Relaxed crystal structures

NiNb2O6 (P-31m), relaxed in r2SCAN+U:
{"group": "P-31m", "cell": {"a": 5.174, "c": 4.407}, "sites": [["Ni", "1a", 0, 0, 0], ["Nb", "2d", "1/3", "2/3", 0.5], ["O", "6k", 0.3472, 0, 0.2629]]}

NiMo2O7 (C2), relaxed in r2SCAN+U:
{"group": "C2", "cell": {"a": 7.592, "b": 8.061, "c": 4.986, "beta": 103.87}, "sites": [["Ni", "2b", 0, 0.299, 0.5], ["Mo", "4c", 0.2079, -0.066, 0.9181], ["O", "2a", 0, 0.8383, 0], ["O", "4c", 0.3735, 0.9705, 0.2191], ["O", "4c", 0.1391, 0.1253, 0.7654], ["O", "4c", 0.2902, 0.8119, 0.6883]]}
